Relaxed surfaces of Bi2SbTe3 (P-3m1)

Miller indices refer to the conventional cell with roughly a = 4.5 Å, c = 24.5 Å. A slab's termination, or an adsorbate's site, needn't be the most stable one. Unless it was free, the lattice is the bulk crystal's, which may come from another functional.

A (0001) slab (4 Bi, 2 Sb and 6 Te atoms), relaxed in RPBE:
12
Lattice="4.3865 0 0 -2.1933 3.7989 0 0 0 36.3372" pbc="T T F"
Te 0 2.533 3.931
Bi 0 0 5.695
Te 2.193 1.266 7.811
Bi 0 2.533 9.927
Te 0 0 11.691
Sb 2.193 1.266 17.389
Sb 0 2.533 18.948
Te 0 0 24.646
Bi 2.193 1.266 26.41
Te 0 2.533 28.526
Bi 0 0 30.642
Te 2.193 1.266 32.407

A (0001) slab with H added as an adsorbate (12 Bi, 1 H, 6 Sb and 18 Te atoms, net moment 1 μB), relaxed in RPBE with the first 30 atoms held:
37
Lattice="0 7.5977 0 -6.5798 3.7989 0 0 0 36.3372" pbc="T T F"
Te -4.387 2.533 2.681
Te 0 2.533 2.681
Te -2.193 6.331 2.681
Bi 0 0 4.445
Bi -2.193 3.799 4.445
Bi -4.387 7.598 4.445
Te -2.193 1.266 6.561
Te -4.387 5.065 6.561
Te 0 5.065 6.561
Bi -4.387 2.533 8.677
Bi 0 2.533 8.677
Bi -2.193 6.331 8.677
Te 0 0 10.441
Te -2.193 3.799 10.441
Te -4.387 7.598 10.441
Sb -2.193 1.266 16.139
Sb -4.387 5.065 16.139
Sb 0 5.065 16.139
Sb -4.387 2.533 17.698
Sb 0 2.533 17.698
Sb -2.193 6.331 17.698
Te 0 0 23.396
Te -2.193 3.799 23.396
Te -4.387 7.598 23.396
Bi -2.193 1.266 25.16
Bi -4.387 5.065 25.16
Bi 0 5.065 25.16
Te -4.387 2.533 27.276
Te 0 2.533 27.276
Te -2.193 6.331 27.276
Bi -2.165 3.782 29.338
Bi -4.432 7.649 29.406
Bi -0.067 7.613 29.409
Te -0.058 5.101 31.139
Te -2.253 8.896 31.14
Te -4.659 5.222 31.448
H -5.955 5.972 32.276

A (0001) slab with H added as an adsorbate (12 Bi, 1 H, 6 Sb and 18 Te atoms, net moment 0.3 μB), relaxed in RPBE with the first 30 atoms held:
37
Lattice="0 7.5977 0 -6.5798 3.7989 0 0 0 36.3372" pbc="T T F"
Te -4.387 2.533 2.681
Te 0 2.533 2.681
Te -2.193 6.331 2.681
Bi 0 0 4.445
Bi -2.193 3.799 4.445
Bi -4.387 7.598 4.445
Te -2.193 1.266 6.561
Te -4.387 5.065 6.561
Te 0 5.065 6.561
Bi -4.387 2.533 8.677
Bi 0 2.533 8.677
Bi -2.193 6.331 8.677
Te 0 0 10.441
Te -2.193 3.799 10.441
Te -4.387 7.598 10.441
Sb -2.193 1.266 16.139
Sb -4.387 5.065 16.139
Sb 0 5.065 16.139
Sb -4.387 2.533 17.698
Sb 0 2.533 17.698
Sb -2.193 6.331 17.698
Te 0 0 23.396
Te -2.193 3.799 23.396
Te -4.387 7.598 23.396
Bi -2.193 1.266 25.16
Bi -4.387 5.065 25.16
Bi 0 5.065 25.16
Te -4.387 2.533 27.276
Te 0 2.533 27.276
Te -2.193 6.331 27.276
Bi -2.192 3.798 29.199
Bi -4.387 7.599 29.199
Bi -0.001 7.597 31.099
Te -2.635 1.522 31.307
Te 0 4.555 31.307
Te -3.946 5.319 31.306
H -0.001 7.597 32.916

A (0001) slab (12 Bi, 6 Sb and 18 Te atoms), relaxed in RPBE with the first 30 atoms held:
36
Lattice="0 7.5977 0 -6.5798 3.7989 0 0 0 36.3372" pbc="T T F"
Te -4.387 2.533 2.681
Te 0 2.533 2.681
Te -2.193 6.331 2.681
Bi 0 0 4.445
Bi -2.193 3.799 4.445
Bi -4.387 7.598 4.445
Te -2.193 1.266 6.561
Te -4.387 5.065 6.561
Te 0 5.065 6.561
Bi -4.387 2.533 8.677
Bi 0 2.533 8.677
Bi -2.193 6.331 8.677
Te 0 0 10.441
Te -2.193 3.799 10.441
Te -4.387 7.598 10.441
Sb -2.193 1.266 16.139
Sb -4.387 5.065 16.139
Sb 0 5.065 16.139
Sb -4.387 2.533 17.698
Sb 0 2.533 17.698
Sb -2.193 6.331 17.698
Te 0 0 23.396
Te -2.193 3.799 23.396
Te -4.387 7.598 23.396
Bi -2.193 1.266 25.16
Bi -4.387 5.065 25.16
Bi 0 5.065 25.16
Te -4.387 2.533 27.276
Te 0 2.533 27.276
Te -2.193 6.331 27.276
Bi -0.002 0.002 29.407
Bi -2.196 3.801 29.403
Bi -4.39 7.599 29.407
Te -2.196 1.269 31.166
Te -4.389 5.066 31.167
Te -0.004 5.066 31.166

A (0001) slab with C added as an adsorbate (12 Bi, 1 C, 6 Sb and 18 Te atoms, net moment 2 μB), relaxed in RPBE with the first 30 atoms held:
37
Lattice="0 7.5977 0 -6.5798 3.7989 0 0 0 36.3372" pbc="T T F"
Te -4.387 2.533 2.681
Te 0 2.533 2.681
Te -2.193 6.331 2.681
Bi 0 0 4.445
Bi -2.193 3.799 4.445
Bi -4.387 7.598 4.445
Te -2.193 1.266 6.561
Te -4.387 5.065 6.561
Te 0 5.065 6.561
Bi -4.387 2.533 8.677
Bi 0 2.533 8.677
Bi -2.193 6.331 8.677
Te 0 0 10.441
Te -2.193 3.799 10.441
Te -4.387 7.598 10.441
Sb -2.193 1.266 16.139
Sb -4.387 5.065 16.139
Sb 0 5.065 16.139
Sb -4.387 2.533 17.698
Sb 0 2.533 17.698
Sb -2.193 6.331 17.698
Te 0 0 23.396
Te -2.193 3.799 23.396
Te -4.387 7.598 23.396
Bi -2.193 1.266 25.16
Bi -4.387 5.065 25.16
Bi 0 5.065 25.16
Te -4.387 2.533 27.276
Te 0 2.533 27.276
Te -2.193 6.331 27.276
Bi -2.06 3.832 29.319
Bi -4.291 7.697 29.319
Bi -0.042 7.574 29.651
Te -2.272 1.393 31.168
Te -6.51 8.732 31.168
C -5.398 4.482 31.385
Te -3.661 5.484 31.58

A (0001) slab with C added as an adsorbate (12 Bi, 1 C, 6 Sb and 18 Te atoms), relaxed in RPBE with the first 30 atoms held:
37
Lattice="0 7.5977 0 -6.5798 3.7989 0 0 0 36.3372" pbc="T T F"
Te -4.387 2.533 2.681
Te 0 2.533 2.681
Te -2.193 6.331 2.681
Bi 0 0 4.445
Bi -2.193 3.799 4.445
Bi -4.387 7.598 4.445
Te -2.193 1.266 6.561
Te -4.387 5.065 6.561
Te 0 5.065 6.561
Bi -4.387 2.533 8.677
Bi 0 2.533 8.677
Bi -2.193 6.331 8.677
Te 0 0 10.441
Te -2.193 3.799 10.441
Te -4.387 7.598 10.441
Sb -2.193 1.266 16.139
Sb -4.387 5.065 16.139
Sb 0 5.065 16.139
Sb -4.387 2.533 17.698
Sb 0 2.533 17.698
Sb -2.193 6.331 17.698
Te 0 0 23.396
Te -2.193 3.799 23.396
Te -4.387 7.598 23.396
Bi -2.193 1.266 25.16
Bi -4.387 5.065 25.16
Bi 0 5.065 25.16
Te -4.387 2.533 27.276
Te 0 2.533 27.276
Te -2.193 6.331 27.276
Bi -1.966 3.931 29.349
Bi 0.001 0.087 29.446
Bi -4.311 7.557 29.448
Te -6.461 8.933 31.111
C -2.766 3.479 31.468
Te -4.499 4.736 31.535
Te -2.538 8.948 31.534

A (0001) slab with C added as an adsorbate (12 Bi, 1 C, 6 Sb and 18 Te atoms, net moment 2 μB), relaxed in RPBE with the first 30 atoms held:
37
Lattice="0 7.5977 0 -6.5798 3.7989 0 0 0 36.3372" pbc="T T F"
Te -4.387 2.533 2.681
Te 0 2.533 2.681
Te -2.193 6.331 2.681
Bi 0 0 4.445
Bi -2.193 3.799 4.445
Bi -4.387 7.598 4.445
Te -2.193 1.266 6.561
Te -4.387 5.065 6.561
Te 0 5.065 6.561
Bi -4.387 2.533 8.677
Bi 0 2.533 8.677
Bi -2.193 6.331 8.677
Te 0 0 10.441
Te -2.193 3.799 10.441
Te -4.387 7.598 10.441
Sb -2.193 1.266 16.139
Sb -4.387 5.065 16.139
Sb 0 5.065 16.139
Sb -4.387 2.533 17.698
Sb 0 2.533 17.698
Sb -2.193 6.331 17.698
Te 0 0 23.396
Te -2.193 3.799 23.396
Te -4.387 7.598 23.396
Bi -2.193 1.266 25.16
Bi -4.387 5.065 25.16
Bi 0 5.065 25.16
Te -4.387 2.533 27.276
Te 0 2.533 27.276
Te -2.193 6.331 27.276
Bi -2.184 3.724 29.367
Bi -6.484 3.855 29.384
Bi -4.448 7.645 29.369
Te -4.054 5.257 31.312
Te -0.314 5.256 31.306
Te -2.185 8.497 31.306
C -2.18 6.34 31.877

A (0001) slab with C added as an adsorbate (12 Bi, 1 C, 6 Sb and 18 Te atoms), relaxed in RPBE with the first 30 atoms held:
37
Lattice="0 7.5977 0 -6.5798 3.7989 0 0 0 36.3372" pbc="T T F"
Te -4.387 2.533 2.681
Te 0 2.533 2.681
Te -2.193 6.331 2.681
Bi 0 0 4.445
Bi -2.193 3.799 4.445
Bi -4.387 7.598 4.445
Te -2.193 1.266 6.561
Te -4.387 5.065 6.561
Te 0 5.065 6.561
Bi -4.387 2.533 8.677
Bi 0 2.533 8.677
Bi -2.193 6.331 8.677
Te 0 0 10.441
Te -2.193 3.799 10.441
Te -4.387 7.598 10.441
Sb -2.193 1.266 16.139
Sb -4.387 5.065 16.139
Sb 0 5.065 16.139
Sb -4.387 2.533 17.698
Sb 0 2.533 17.698
Sb -2.193 6.331 17.698
Te 0 0 23.396
Te -2.193 3.799 23.396
Te -4.387 7.598 23.396
Bi -2.193 1.266 25.16
Bi -4.387 5.065 25.16
Bi 0 5.065 25.16
Te -4.387 2.533 27.276
Te 0 2.533 27.276
Te -2.193 6.331 27.276
Bi -2.007 3.729 29.106
Bi -4.209 7.573 29.456
Bi -6.455 11.31 29.945
Te -2.193 1.369 31.215
Te -0.021 4.811 31.192
C -5.29 4.104 31.906
Te -3.915 5.556 31.879

A (0001) slab with C added as an adsorbate (12 Bi, 1 C, 6 Sb and 18 Te atoms), relaxed in RPBE with the first 30 atoms held:
37
Lattice="0 7.5977 0 -6.5798 3.7989 0 0 0 36.3372" pbc="T T F"
Te -4.387 2.533 2.681
Te 0 2.533 2.681
Te -2.193 6.331 2.681
Bi 0 0 4.445
Bi -2.193 3.799 4.445
Bi -4.387 7.598 4.445
Te -2.193 1.266 6.561
Te -4.387 5.065 6.561
Te 0 5.065 6.561
Bi -4.387 2.533 8.677
Bi 0 2.533 8.677
Bi -2.193 6.331 8.677
Te 0 0 10.441
Te -2.193 3.799 10.441
Te -4.387 7.598 10.441
Sb -2.193 1.266 16.139
Sb -4.387 5.065 16.139
Sb 0 5.065 16.139
Sb -4.387 2.533 17.698
Sb 0 2.533 17.698
Sb -2.193 6.331 17.698
Te 0 0 23.396
Te -2.193 3.799 23.396
Te -4.387 7.598 23.396
Bi -2.193 1.266 25.16
Bi -4.387 5.065 25.16
Bi 0 5.065 25.16
Te -4.387 2.533 27.276
Te 0 2.533 27.276
Te -2.193 6.331 27.276
Bi -2.122 3.656 29.203
Bi -4.209 7.911 29.535
Bi -0.005 7.286 29.76
C -3.05 2.016 30.63
Te -0.08 4.677 31.259
Te -4.109 3.673 31.613
Te -2.037 8.152 31.89

A (0001) slab with O added as an adsorbate (12 Bi, 1 O, 6 Sb and 18 Te atoms), relaxed in RPBE with the first 30 atoms held:
37
Lattice="0 7.5977 0 -6.5798 3.7989 0 0 0 36.3372" pbc="T T F"
Te -4.387 2.533 2.681
Te 0 2.533 2.681
Te -2.193 6.331 2.681
Bi 0 0 4.445
Bi -2.193 3.799 4.445
Bi -4.387 7.598 4.445
Te -2.193 1.266 6.561
Te -4.387 5.065 6.561
Te 0 5.065 6.561
Bi -4.387 2.533 8.677
Bi 0 2.533 8.677
Bi -2.193 6.331 8.677
Te 0 0 10.441
Te -2.193 3.799 10.441
Te -4.387 7.598 10.441
Sb -2.193 1.266 16.139
Sb -4.387 5.065 16.139
Sb 0 5.065 16.139
Sb -4.387 2.533 17.698
Sb 0 2.533 17.698
Sb -2.193 6.331 17.698
Te 0 0 23.396
Te -2.193 3.799 23.396
Te -4.387 7.598 23.396
Bi -2.193 1.266 25.16
Bi -4.387 5.065 25.16
Bi 0 5.065 25.16
Te -4.387 2.533 27.276
Te 0 2.533 27.276
Te -2.193 6.331 27.276
Bi -2.21 3.831 29.346
Bi -4.424 7.595 29.347
Bi -6.504 3.754 29.55
Te -4.285 5.09 31.162
Te -6.552 8.762 31.164
O -1.045 0.608 31.354
Te -2.739 1.581 31.431

A (0001) slab with O added as an adsorbate (12 Bi, 1 O, 6 Sb and 18 Te atoms), relaxed in RPBE with the first 30 atoms held:
37
Lattice="0 7.5977 0 -6.5798 3.7989 0 0 0 36.3372" pbc="T T F"
Te -4.387 2.533 2.681
Te 0 2.533 2.681
Te -2.193 6.331 2.681
Bi 0 0 4.445
Bi -2.193 3.799 4.445
Bi -4.387 7.598 4.445
Te -2.193 1.266 6.561
Te -4.387 5.065 6.561
Te 0 5.065 6.561
Bi -4.387 2.533 8.677
Bi 0 2.533 8.677
Bi -2.193 6.331 8.677
Te 0 0 10.441
Te -2.193 3.799 10.441
Te -4.387 7.598 10.441
Sb -2.193 1.266 16.139
Sb -4.387 5.065 16.139
Sb 0 5.065 16.139
Sb -4.387 2.533 17.698
Sb 0 2.533 17.698
Sb -2.193 6.331 17.698
Te 0 0 23.396
Te -2.193 3.799 23.396
Te -4.387 7.598 23.396
Bi -2.193 1.266 25.16
Bi -4.387 5.065 25.16
Bi 0 5.065 25.16
Te -4.387 2.533 27.276
Te 0 2.533 27.276
Te -2.193 6.331 27.276
O -5.733 6.836 29.059
Bi -3.748 7.97 29.572
Bi -1.354 4.206 29.946
Bi -5.812 4.325 29.947
Te -1.498 1.671 31.587
Te -3.592 5.483 31.592
Te -5.823 9.351 31.592

A (0001) slab with O added as an adsorbate (12 Bi, 1 O, 6 Sb and 18 Te atoms), relaxed in RPBE with the first 30 atoms held:
37
Lattice="0 7.5977 0 -6.5798 3.7989 0 0 0 36.3372" pbc="T T F"
Te -4.387 2.533 2.681
Te 0 2.533 2.681
Te -2.193 6.331 2.681
Bi 0 0 4.445
Bi -2.193 3.799 4.445
Bi -4.387 7.598 4.445
Te -2.193 1.266 6.561
Te -4.387 5.065 6.561
Te 0 5.065 6.561
Bi -4.387 2.533 8.677
Bi 0 2.533 8.677
Bi -2.193 6.331 8.677
Te 0 0 10.441
Te -2.193 3.799 10.441
Te -4.387 7.598 10.441
Sb -2.193 1.266 16.139
Sb -4.387 5.065 16.139
Sb 0 5.065 16.139
Sb -4.387 2.533 17.698
Sb 0 2.533 17.698
Sb -2.193 6.331 17.698
Te 0 0 23.396
Te -2.193 3.799 23.396
Te -4.387 7.598 23.396
Bi -2.193 1.266 25.16
Bi -4.387 5.065 25.16
Bi 0 5.065 25.16
Te -4.387 2.533 27.276
Te 0 2.533 27.276
Te -2.193 6.331 27.276
Bi -4.164 7.469 29.168
Bi -2.113 3.701 29.594
Bi -6.455 3.776 29.589
Te -4.285 5.105 31.213
Te -2.175 8.751 31.214
Te -0.386 5.289 31.698
O -1.835 6.132 32.562

A (0001) slab with N added as an adsorbate (12 Bi, 1 N, 6 Sb and 18 Te atoms, net moment 1 μB), relaxed in RPBE with the first 30 atoms held:
37
Lattice="0 7.5977 0 -6.5798 3.7989 0 0 0 36.3372" pbc="T T F"
Te -4.387 2.533 2.681
Te 0 2.533 2.681
Te -2.193 6.331 2.681
Bi 0 0 4.445
Bi -2.193 3.799 4.445
Bi -4.387 7.598 4.445
Te -2.193 1.266 6.561
Te -4.387 5.065 6.561
Te 0 5.065 6.561
Bi -4.387 2.533 8.677
Bi 0 2.533 8.677
Bi -2.193 6.331 8.677
Te 0 0 10.441
Te -2.193 3.799 10.441
Te -4.387 7.598 10.441
Sb -2.193 1.266 16.139
Sb -4.387 5.065 16.139
Sb 0 5.065 16.139
Sb -4.387 2.533 17.698
Sb 0 2.533 17.698
Sb -2.193 6.331 17.698
Te 0 0 23.396
Te -2.193 3.799 23.396
Te -4.387 7.598 23.396
Bi -2.193 1.266 25.16
Bi -4.387 5.065 25.16
Bi 0 5.065 25.16
Te -4.387 2.533 27.276
Te 0 2.533 27.276
Te -2.193 6.331 27.276
Bi -2.19 3.71 29.309
Bi -4.366 7.507 29.286
Bi -6.565 11.385 29.793
Te -4.248 5.132 31.184
Te -2.315 8.919 31.186
Te -6.579 8.202 31.535
N -6.534 10.178 31.661

A (0001) slab with N added as an adsorbate (12 Bi, 1 N, 6 Sb and 18 Te atoms, net moment 0.9 μB), relaxed in RPBE with the first 30 atoms held:
37
Lattice="0 7.5977 0 -6.5798 3.7989 0 0 0 36.3372" pbc="T T F"
Te -4.387 2.533 2.681
Te 0 2.533 2.681
Te -2.193 6.331 2.681
Bi 0 0 4.445
Bi -2.193 3.799 4.445
Bi -4.387 7.598 4.445
Te -2.193 1.266 6.561
Te -4.387 5.065 6.561
Te 0 5.065 6.561
Bi -4.387 2.533 8.677
Bi 0 2.533 8.677
Bi -2.193 6.331 8.677
Te 0 0 10.441
Te -2.193 3.799 10.441
Te -4.387 7.598 10.441
Sb -2.193 1.266 16.139
Sb -4.387 5.065 16.139
Sb 0 5.065 16.139
Sb -4.387 2.533 17.698
Sb 0 2.533 17.698
Sb -2.193 6.331 17.698
Te 0 0 23.396
Te -2.193 3.799 23.396
Te -4.387 7.598 23.396
Bi -2.193 1.266 25.16
Bi -4.387 5.065 25.16
Bi 0 5.065 25.16
Te -4.387 2.533 27.276
Te 0 2.533 27.276
Te -2.193 6.331 27.276
Bi -6.385 3.913 29.274
Bi -2.034 3.933 29.474
Bi -4.2 7.672 29.479
Te -4.303 5.114 31.13
Te -0.217 5.428 31.435
Te -1.993 8.502 31.436
N -1.442 6.771 32.374

A (0001) slab with N added as an adsorbate (12 Bi, 1 N, 6 Sb and 18 Te atoms, net moment 0.5 μB), relaxed in RPBE with the first 30 atoms held:
37
Lattice="0 7.5977 0 -6.5798 3.7989 0 0 0 36.3372" pbc="T T F"
Te -4.387 2.533 2.681
Te 0 2.533 2.681
Te -2.193 6.331 2.681
Bi 0 0 4.445
Bi -2.193 3.799 4.445
Bi -4.387 7.598 4.445
Te -2.193 1.266 6.561
Te -4.387 5.065 6.561
Te 0 5.065 6.561
Bi -4.387 2.533 8.677
Bi 0 2.533 8.677
Bi -2.193 6.331 8.677
Te 0 0 10.441
Te -2.193 3.799 10.441
Te -4.387 7.598 10.441
Sb -2.193 1.266 16.139
Sb -4.387 5.065 16.139
Sb 0 5.065 16.139
Sb -4.387 2.533 17.698
Sb 0 2.533 17.698
Sb -2.193 6.331 17.698
Te 0 0 23.396
Te -2.193 3.799 23.396
Te -4.387 7.598 23.396
Bi -2.193 1.266 25.16
Bi -4.387 5.065 25.16
Bi 0 5.065 25.16
Te -4.387 2.533 27.276
Te 0 2.533 27.276
Te -2.193 6.331 27.276
Bi -4.159 7.491 29.19
Bi -2.118 3.588 29.569
Bi -6.338 3.876 29.554
Te -4.032 5.214 31.29
Te -2.131 8.43 31.338
Te -0.407 5.319 31.526
N -2.098 6.321 32.121

A (0001) slab with N added as an adsorbate (12 Bi, 1 N, 6 Sb and 18 Te atoms), relaxed in RPBE with the first 30 atoms held:
37
Lattice="0 7.5977 0 -6.5798 3.7989 0 0 0 36.3372" pbc="T T F"
Te -4.387 2.533 2.681
Te 0 2.533 2.681
Te -2.193 6.331 2.681
Bi 0 0 4.445
Bi -2.193 3.799 4.445
Bi -4.387 7.598 4.445
Te -2.193 1.266 6.561
Te -4.387 5.065 6.561
Te 0 5.065 6.561
Bi -4.387 2.533 8.677
Bi 0 2.533 8.677
Bi -2.193 6.331 8.677
Te 0 0 10.441
Te -2.193 3.799 10.441
Te -4.387 7.598 10.441
Sb -2.193 1.266 16.139
Sb -4.387 5.065 16.139
Sb 0 5.065 16.139
Sb -4.387 2.533 17.698
Sb 0 2.533 17.698
Sb -2.193 6.331 17.698
Te 0 0 23.396
Te -2.193 3.799 23.396
Te -4.387 7.598 23.396
Bi -2.193 1.266 25.16
Bi -4.387 5.065 25.16
Bi 0 5.065 25.16
Te -4.387 2.533 27.276
Te 0 2.533 27.276
Te -2.193 6.331 27.276
N -3.807 2.902 29.214
Bi -1.815 4.048 29.78
Bi -5.758 4.081 30.107
Bi -3.761 8.219 30.112
Te -1.557 1.694 31.774
Te -3.722 5.446 31.768
Te -6.052 9.201 31.769
